Relaxed structures from a DFT study of PH3 adsorbed on Ir(111), with a quarter layer of O in fcc hollows (2×2)

They can include metastable forms and reference structures, such as a clean host or a free molecule. Learned potentials proposed many of the starting structures, and made any amorphous part.

A slab (H3Ir64O4P), relaxed in r2SCAN+rVV10 with the first 32 atoms held:
72
Lattice="10.8437 0 0 -5.4218 9.3909 0 0 0 25" pbc="T T F"
Ir 0 1.565 5
Ir 2.711 1.565 5
Ir 5.422 1.565 5
Ir 8.133 1.565 5
Ir -1.355 3.913 5
Ir 1.355 3.913 5
Ir 4.066 3.913 5
Ir 6.777 3.913 5
Ir -2.711 6.261 5
Ir 0 6.261 5
Ir 2.711 6.261 5
Ir 5.422 6.261 5
Ir -4.066 8.608 5
Ir -1.355 8.608 5
Ir 1.355 8.608 5
Ir 4.066 8.608 5
Ir 1.355 0.783 7.213
Ir 4.066 0.783 7.213
Ir 6.777 0.783 7.213
Ir 9.488 0.783 7.213
Ir 0 3.13 7.213
Ir 2.711 3.13 7.213
Ir 5.422 3.13 7.213
Ir 8.133 3.13 7.213
Ir -1.355 5.478 7.213
Ir 1.355 5.478 7.213
Ir 4.066 5.478 7.213
Ir 6.777 5.478 7.213
Ir -2.711 7.826 7.213
Ir 0 7.826 7.213
Ir 2.711 7.826 7.213
Ir 5.422 7.826 7.213
Ir -1.355 2.348 9.383
Ir 1.359 2.345 9.399
Ir 4.074 2.347 9.384
Ir 6.781 2.34 9.4
Ir -2.703 4.691 9.379
Ir 0 4.694 9.383
Ir 2.718 4.695 9.38
Ir 5.422 4.692 9.381
Ir -4.064 7.044 9.381
Ir -1.347 7.043 9.4
Ir 4.064 7.044 9.4
Ir 1.358 7.051 9.397
Ir -5.419 9.384 9.38
Ir -2.707 9.384 9.385
Ir 0.01 9.385 9.39
Ir 2.706 9.384 9.396
Ir 0.06 1.597 11.632
Ir 2.65 1.6 11.633
Ir 5.473 1.614 11.628
Ir 8.084 1.611 11.623
Ir 1.357 3.844 11.632
Ir -1.354 3.911 11.56
Ir 4.068 3.912 11.557
Ir 6.778 3.859 11.629
Ir -2.664 6.286 11.629
Ir -0.064 6.279 11.626
Ir 2.772 6.276 11.624
Ir 5.372 6.288 11.633
Ir -1.374 8.539 11.626
Ir 4.082 8.546 11.626
Ir -4.066 8.606 11.557
Ir 1.356 8.607 11.697
O 4.058 0.788 12.839
O 9.497 0.789 12.843
O 1.352 5.465 12.844
O 6.777 5.477 12.852
P 1.348 8.608 13.933
H 1.353 7.351 14.57
H 0.253 9.226 14.569
H 2.428 9.244 14.577

A slab (H3Ir64O4P), relaxed in r2SCAN+rVV10 with the first 32 atoms held:
72
Lattice="10.8437 0 0 -5.4218 9.3909 0 0 0 25" pbc="T T F"
Ir 0 1.565 5
Ir 2.711 1.565 5
Ir 5.422 1.565 5
Ir 8.133 1.565 5
Ir -1.355 3.913 5
Ir 1.355 3.913 5
Ir 4.066 3.913 5
Ir 6.777 3.913 5
Ir -2.711 6.261 5
Ir 0 6.261 5
Ir 2.711 6.261 5
Ir 5.422 6.261 5
Ir -4.066 8.608 5
Ir -1.355 8.608 5
Ir 1.355 8.608 5
Ir 4.066 8.608 5
Ir 1.355 0.783 7.213
Ir 4.066 0.783 7.213
Ir 6.777 0.783 7.213
Ir 9.488 0.783 7.213
Ir 0 3.13 7.213
Ir 2.711 3.13 7.213
Ir 5.422 3.13 7.213
Ir 8.133 3.13 7.213
Ir -1.355 5.478 7.213
Ir 1.355 5.478 7.213
Ir 4.066 5.478 7.213
Ir 6.777 5.478 7.213
Ir -2.711 7.826 7.213
Ir 0 7.826 7.213
Ir 2.711 7.826 7.213
Ir 5.422 7.826 7.213
Ir 1.357 2.339 9.406
Ir 4.078 2.347 9.384
Ir 6.781 2.342 9.409
Ir -1.353 2.354 9.39
Ir -2.698 4.692 9.384
Ir -0.001 4.703 9.403
Ir 2.712 4.697 9.378
Ir 5.428 4.688 9.38
Ir -4.06 7.038 9.381
Ir -1.351 7.044 9.431
Ir 1.348 7.04 9.406
Ir 4.073 7.048 9.404
Ir -2.705 9.387 9.371
Ir 0.007 9.379 9.388
Ir 2.708 9.384 9.397
Ir 5.42 9.389 9.376
Ir 1.378 3.876 11.549
Ir 0.047 1.575 11.627
Ir 2.674 1.586 11.629
Ir 5.464 1.601 11.634
Ir 8.083 1.601 11.633
Ir -1.327 3.918 11.589
Ir 4.031 3.932 11.558
Ir 6.773 3.863 11.633
Ir 2.766 6.244 11.55
Ir -2.736 6.3 11.608
Ir 5.387 6.282 11.631
Ir -4.073 8.613 11.56
Ir -1.418 8.599 11.602
Ir 1.362 8.597 11.646
Ir 4.08 8.577 11.622
Ir 0.013 6.24 11.775
H -0.717 5.117 12.85
O 4.07 0.818 12.886
O 9.488 0.796 12.87
O 6.753 5.455 12.889
P 0.742 7.523 13.492
H 2.543 6.568 14.234
H -0.198 8.05 14.396
O 1.742 6.961 14.619

A slab (H3Ir64O4P), relaxed in rev-vdW-DF2 with the first 32 atoms held:
72
Lattice="10.9141 0 0 -5.4571 9.4519 0 0 0 25.1625" pbc="T T F"
Ir 0 1.575 5.032
Ir 2.729 1.575 5.032
Ir 5.457 1.575 5.032
Ir 8.186 1.575 5.032
Ir -1.364 3.938 5.032
Ir 1.364 3.938 5.032
Ir 4.092 3.938 5.032
Ir 6.821 3.938 5.032
Ir -2.729 6.302 5.032
Ir 0 6.302 5.032
Ir 2.729 6.302 5.032
Ir 5.457 6.302 5.032
Ir -4.092 8.664 5.032
Ir -1.364 8.664 5.032
Ir 1.364 8.664 5.032
Ir 4.092 8.664 5.032
Ir 1.364 0.788 7.26
Ir 4.092 0.788 7.26
Ir 6.821 0.788 7.26
Ir 9.55 0.788 7.26
Ir 0 3.15 7.26
Ir 2.729 3.15 7.26
Ir 5.457 3.15 7.26
Ir 8.186 3.15 7.26
Ir -1.364 5.514 7.26
Ir 1.364 5.514 7.26
Ir 4.092 5.514 7.26
Ir 6.821 5.514 7.26
Ir -2.729 7.877 7.26
Ir 0 7.877 7.26
Ir 2.729 7.877 7.26
Ir 5.457 7.877 7.26
Ir -1.364 2.363 9.444
Ir 4.099 2.362 9.446
Ir -2.723 4.723 9.44
Ir 0 4.726 9.444
Ir 2.734 4.727 9.441
Ir 5.457 4.724 9.443
Ir -4.091 7.09 9.443
Ir -2.725 9.447 9.445
Ir 5.459 9.447 9.441
Ir 1.367 2.361 9.467
Ir 6.824 2.356 9.467
Ir -1.357 7.09 9.467
Ir 1.366 7.097 9.458
Ir 4.09 7.09 9.467
Ir 0.009 9.447 9.452
Ir 2.722 9.446 9.458
Ir -1.363 3.937 11.634
Ir 4.094 3.938 11.632
Ir -4.093 8.664 11.632
Ir 0.054 1.606 11.705
Ir 2.673 1.608 11.706
Ir 5.501 1.623 11.699
Ir 8.142 1.618 11.697
Ir 1.365 3.876 11.705
Ir 6.822 3.889 11.702
Ir -2.686 6.326 11.702
Ir -0.059 6.317 11.696
Ir 2.785 6.315 11.697
Ir 5.411 6.328 11.706
Ir -1.384 8.602 11.699
Ir 4.109 8.608 11.697
Ir 1.364 8.664 11.764
O 4.084 0.793 12.935
O 9.558 0.794 12.939
O 1.362 5.503 12.939
O 6.822 5.513 12.943
P 1.358 8.665 14.022
H 1.357 7.399 14.664
H 0.26 9.294 14.665
H 2.45 9.297 14.669

A slab (H3Ir64O4P), relaxed in vdW-DF2 with the first 32 atoms held:
72
Lattice="11.2731 0 0 -5.6365 9.7628 0 0 0 25.99" pbc="T T F"
Ir 0 1.627 5.198
Ir 2.818 1.627 5.198
Ir 5.637 1.627 5.198
Ir 8.455 1.627 5.198
Ir -1.409 4.068 5.198
Ir 1.409 4.068 5.198
Ir 4.227 4.068 5.198
Ir 7.045 4.068 5.198
Ir -2.818 6.509 5.198
Ir 0 6.509 5.198
Ir 2.818 6.509 5.198
Ir 5.637 6.509 5.198
Ir -4.227 8.949 5.198
Ir -1.409 8.949 5.198
Ir 1.409 8.949 5.198
Ir 4.227 8.949 5.198
Ir 1.409 0.814 7.499
Ir 4.227 0.814 7.499
Ir 7.045 0.814 7.499
Ir 9.864 0.814 7.499
Ir 0 3.254 7.499
Ir 2.818 3.254 7.499
Ir 5.637 3.254 7.499
Ir 8.455 3.254 7.499
Ir -1.409 5.695 7.499
Ir 1.409 5.695 7.499
Ir 4.227 5.695 7.499
Ir 7.045 5.695 7.499
Ir -2.818 8.136 7.499
Ir 0 8.136 7.499
Ir 2.818 8.136 7.499
Ir 5.637 8.136 7.499
Ir 4.234 2.438 9.748
Ir 9.863 2.439 9.745
Ir -2.81 4.877 9.738
Ir 0.001 4.883 9.745
Ir 2.825 4.882 9.741
Ir 5.637 4.88 9.742
Ir -4.226 7.322 9.742
Ir -5.634 9.756 9.741
Ir -2.813 9.758 9.747
Ir 1.41 2.44 9.771
Ir 7.046 2.433 9.766
Ir -1.402 7.325 9.766
Ir 1.411 7.332 9.765
Ir 4.22 7.326 9.766
Ir 0.013 9.755 9.756
Ir 2.81 9.756 9.764
Ir -1.405 4.065 12.004
Ir 4.23 4.066 12.001
Ir -4.225 8.948 12.001
Ir 0.095 1.682 12.113
Ir 2.715 1.687 12.113
Ir 5.725 1.702 12.101
Ir 8.367 1.701 12.096
Ir 1.41 3.958 12.113
Ir 7.049 3.98 12.107
Ir -0.109 6.549 12.097
Ir 2.921 6.545 12.098
Ir -2.741 6.551 12.107
Ir 5.552 6.558 12.111
Ir -1.43 8.836 12.101
Ir 4.247 8.842 12.099
Ir 1.412 8.947 12.193
O 4.221 0.818 13.243
O 9.868 0.819 13.251
O 1.406 5.688 13.25
O 7.044 5.696 13.275
P 1.403 8.951 14.497
H 1.409 7.696 15.143
H 0.311 9.57 15.142
H 2.484 9.585 15.145

A slab (H3Ir64O4P), relaxed in RPBE with the first 32 atoms held:
72
Lattice="10.9911 0 0 -5.4956 9.5186 0 0 0 25.34" pbc="T T F"
Ir 0 1.586 5.068
Ir 2.748 1.586 5.068
Ir 5.496 1.586 5.068
Ir 8.244 1.586 5.068
Ir -1.373 3.966 5.068
Ir 1.373 3.966 5.068
Ir 4.121 3.966 5.068
Ir 6.869 3.966 5.068
Ir -2.748 6.346 5.068
Ir 0 6.346 5.068
Ir 2.748 6.346 5.068
Ir 5.496 6.346 5.068
Ir -4.121 8.725 5.068
Ir -1.373 8.725 5.068
Ir 1.373 8.725 5.068
Ir 4.121 8.725 5.068
Ir 1.373 0.794 7.311
Ir 4.121 0.794 7.311
Ir 6.869 0.794 7.311
Ir 9.617 0.794 7.311
Ir 0 3.173 7.311
Ir 2.748 3.173 7.311
Ir 5.496 3.173 7.311
Ir 8.244 3.173 7.311
Ir -1.373 5.553 7.311
Ir 1.373 5.553 7.311
Ir 4.121 5.553 7.311
Ir 6.869 5.553 7.311
Ir -2.748 7.932 7.311
Ir 0 7.932 7.311
Ir 2.748 7.932 7.311
Ir 5.496 7.932 7.311
Ir -1.374 2.38 9.507
Ir 1.378 2.377 9.528
Ir 4.129 2.379 9.508
Ir 6.873 2.372 9.532
Ir -2.741 4.756 9.502
Ir 0 4.759 9.507
Ir 2.754 4.761 9.504
Ir 5.496 4.757 9.505
Ir -4.119 7.14 9.505
Ir -1.365 7.14 9.532
Ir 1.377 7.149 9.524
Ir 4.119 7.141 9.532
Ir -2.743 9.512 9.508
Ir 0.011 9.512 9.517
Ir 2.74 9.511 9.524
Ir 5.498 9.512 9.504
Ir -1.372 3.965 11.708
Ir 4.123 3.966 11.706
Ir -4.121 8.724 11.706
Ir 0.058 1.619 11.785
Ir 2.688 1.621 11.786
Ir 5.541 1.635 11.78
Ir 8.2 1.63 11.778
Ir 1.375 3.9 11.784
Ir 6.87 3.917 11.783
Ir -2.704 6.37 11.783
Ir -0.059 6.362 11.777
Ir 2.805 6.36 11.778
Ir 5.45 6.372 11.787
Ir -1.393 8.662 11.78
Ir 4.138 8.669 11.778
Ir 1.375 8.725 11.881
O 4.106 0.802 13.022
O 9.633 0.805 13.027
O 1.372 5.533 13.027
O 6.87 5.552 13.037
P 1.371 8.726 14.149
H 1.356 7.472 14.812
H 2.465 9.341 14.812
H 0.293 9.366 14.812

A slab (H3Ir64O4P), relaxed in rev-vdW-DF2 with the first 32 atoms held:
72
Lattice="10.9141 0 0 -5.4571 9.4519 0 0 0 25.1625" pbc="T T F"
Ir 0 1.575 5.032
Ir 2.729 1.575 5.032
Ir 5.457 1.575 5.032
Ir 8.186 1.575 5.032
Ir -1.364 3.938 5.032
Ir 1.364 3.938 5.032
Ir 4.092 3.938 5.032
Ir 6.821 3.938 5.032
Ir -2.729 6.302 5.032
Ir 0 6.302 5.032
Ir 2.729 6.302 5.032
Ir 5.457 6.302 5.032
Ir -4.092 8.664 5.032
Ir -1.364 8.664 5.032
Ir 1.364 8.664 5.032
Ir 4.092 8.664 5.032
Ir 1.364 0.788 7.26
Ir 4.092 0.788 7.26
Ir 6.821 0.788 7.26
Ir 9.55 0.788 7.26
Ir 0 3.15 7.26
Ir 2.729 3.15 7.26
Ir 5.457 3.15 7.26
Ir 8.186 3.15 7.26
Ir -1.364 5.514 7.26
Ir 1.364 5.514 7.26
Ir 4.092 5.514 7.26
Ir 6.821 5.514 7.26
Ir -2.729 7.877 7.26
Ir 0 7.877 7.26
Ir 2.729 7.877 7.26
Ir 5.457 7.877 7.26
Ir 4.104 2.362 9.445
Ir -2.717 4.723 9.445
Ir 2.729 4.727 9.438
Ir 5.463 4.72 9.442
Ir -4.087 7.084 9.443
Ir -2.723 9.449 9.433
Ir 0.007 9.441 9.45
Ir 5.455 9.451 9.438
Ir -1.361 2.369 9.451
Ir 1.365 2.353 9.469
Ir 6.825 2.357 9.474
Ir 0 4.735 9.464
Ir -1.36 7.089 9.496
Ir 1.357 7.085 9.467
Ir 4.101 7.095 9.467
Ir 2.724 9.444 9.458
Ir 1.389 3.904 11.625
Ir 4.057 3.957 11.633
Ir 2.783 6.282 11.626
Ir -4.099 8.668 11.634
Ir 0.045 1.584 11.7
Ir 2.694 1.595 11.702
Ir 5.497 1.611 11.707
Ir 8.142 1.609 11.706
Ir -1.337 3.943 11.664
Ir 6.818 3.89 11.706
Ir -2.753 6.338 11.681
Ir 5.424 6.321 11.704
Ir 4.106 8.634 11.695
Ir -1.425 8.657 11.675
Ir 1.372 8.654 11.716
Ir 0.011 6.281 11.846
H -0.685 5.127 12.934
O 4.098 0.822 12.974
O 9.551 0.8 12.96
O 6.798 5.49 12.977
P 0.74 7.577 13.58
H 2.544 6.592 14.318
H -0.2 8.111 14.496
O 1.747 7.007 14.718

A slab (H3Ir64O4P), relaxed in vdW-DF2 with the first 32 atoms held:
72
Lattice="11.2731 0 0 -5.6365 9.7628 0 0 0 25.99" pbc="T T F"
Ir 0 1.627 5.198
Ir 2.818 1.627 5.198
Ir 5.637 1.627 5.198
Ir 8.455 1.627 5.198
Ir -1.409 4.068 5.198
Ir 1.409 4.068 5.198
Ir 4.227 4.068 5.198
Ir 7.045 4.068 5.198
Ir -2.818 6.509 5.198
Ir 0 6.509 5.198
Ir 2.818 6.509 5.198
Ir 5.637 6.509 5.198
Ir -4.227 8.949 5.198
Ir -1.409 8.949 5.198
Ir 1.409 8.949 5.198
Ir 4.227 8.949 5.198
Ir 1.409 0.814 7.499
Ir 4.227 0.814 7.499
Ir 7.045 0.814 7.499
Ir 9.864 0.814 7.499
Ir 0 3.254 7.499
Ir 2.818 3.254 7.499
Ir 5.637 3.254 7.499
Ir 8.455 3.254 7.499
Ir -1.409 5.695 7.499
Ir 1.409 5.695 7.499
Ir 4.227 5.695 7.499
Ir 7.045 5.695 7.499
Ir -2.818 8.136 7.499
Ir 0 8.136 7.499
Ir 2.818 8.136 7.499
Ir 5.637 8.136 7.499
Ir 11.266 0.001 9.742
Ir 4.237 2.436 9.744
Ir -2.804 4.878 9.747
Ir 2.818 4.883 9.733
Ir 5.644 4.875 9.741
Ir -4.221 7.317 9.741
Ir -2.813 9.759 9.73
Ir -1.41 2.45 9.761
Ir 1.404 2.429 9.773
Ir 7.046 2.435 9.782
Ir -0.006 4.901 9.773
Ir -1.409 7.325 9.791
Ir 1.393 7.322 9.774
Ir 4.233 7.333 9.768
Ir 0.008 9.748 9.753
Ir 2.808 9.756 9.77
Ir 1.445 4.033 12
Ir -1.371 4.078 12.045
Ir 4.189 4.087 11.999
Ir 2.883 6.477 11.997
Ir -4.243 8.957 12.006
Ir 0.098 1.669 12.107
Ir 2.74 1.678 12.109
Ir 5.716 1.682 12.121
Ir 8.358 1.69 12.111
Ir 7.041 3.977 12.119
Ir -2.817 6.586 12.078
Ir 5.557 6.552 12.111
Ir -1.5 8.895 12.06
Ir 1.418 8.923 12.125
Ir 4.237 8.858 12.097
Ir 0.008 6.484 12.322
O 4.236 0.848 13.299
O 9.859 0.832 13.264
O 7.022 5.667 13.308
H -0.688 5.3 13.367
P 0.762 7.85 14.036
H 2.57 6.861 14.842
H -0.165 8.41 14.938
O 1.778 7.299 15.209

A slab (H3Ir64O4P), relaxed in RPBE with the first 32 atoms held:
72
Lattice="10.9911 0 0 -5.4956 9.5186 0 0 0 25.34" pbc="T T F"
Ir 0 1.586 5.068
Ir 2.748 1.586 5.068
Ir 5.496 1.586 5.068
Ir 8.244 1.586 5.068
Ir -1.373 3.966 5.068
Ir 1.373 3.966 5.068
Ir 4.121 3.966 5.068
Ir 6.869 3.966 5.068
Ir -2.748 6.346 5.068
Ir 0 6.346 5.068
Ir 2.748 6.346 5.068
Ir 5.496 6.346 5.068
Ir -4.121 8.725 5.068
Ir -1.373 8.725 5.068
Ir 1.373 8.725 5.068
Ir 4.121 8.725 5.068
Ir 1.373 0.794 7.311
Ir 4.121 0.794 7.311
Ir 6.869 0.794 7.311
Ir 9.617 0.794 7.311
Ir 0 3.173 7.311
Ir 2.748 3.173 7.311
Ir 5.496 3.173 7.311
Ir 8.244 3.173 7.311
Ir -1.373 5.553 7.311
Ir 1.373 5.553 7.311
Ir 4.121 5.553 7.311
Ir 6.869 5.553 7.311
Ir -2.748 7.932 7.311
Ir 0 7.932 7.311
Ir 2.748 7.932 7.311
Ir 5.496 7.932 7.311
Ir -1.372 2.386 9.514
Ir 1.374 2.369 9.534
Ir 4.133 2.378 9.507
Ir 6.873 2.373 9.541
Ir -2.737 4.756 9.508
Ir -0.001 4.769 9.528
Ir 2.748 4.761 9.502
Ir 5.501 4.752 9.505
Ir -4.116 7.134 9.506
Ir 1.366 7.136 9.531
Ir 4.129 7.145 9.533
Ir -2.742 9.515 9.496
Ir 0.008 9.506 9.514
Ir 2.741 9.51 9.523
Ir 5.492 9.517 9.501
Ir -1.37 7.14 9.563
Ir 1.398 3.928 11.702
Ir -1.345 3.972 11.741
Ir 4.083 3.986 11.708
Ir 2.804 6.326 11.704
Ir -4.13 8.729 11.709
Ir 0.043 1.593 11.78
Ir 2.711 1.607 11.782
Ir 5.535 1.621 11.789
Ir 8.197 1.62 11.787
Ir 6.864 3.918 11.788
Ir -2.779 6.382 11.76
Ir 5.463 6.365 11.785
Ir -1.439 8.722 11.754
Ir 1.38 8.707 11.81
Ir 4.136 8.698 11.775
Ir 0.01 6.323 11.945
H -0.694 5.165 13.011
O 4.121 0.836 13.067
O 9.619 0.809 13.054
O 6.842 5.527 13.072
P 0.743 7.621 13.681
H 2.527 6.636 14.478
H -0.2 8.164 14.587
O 1.731 7.056 14.86
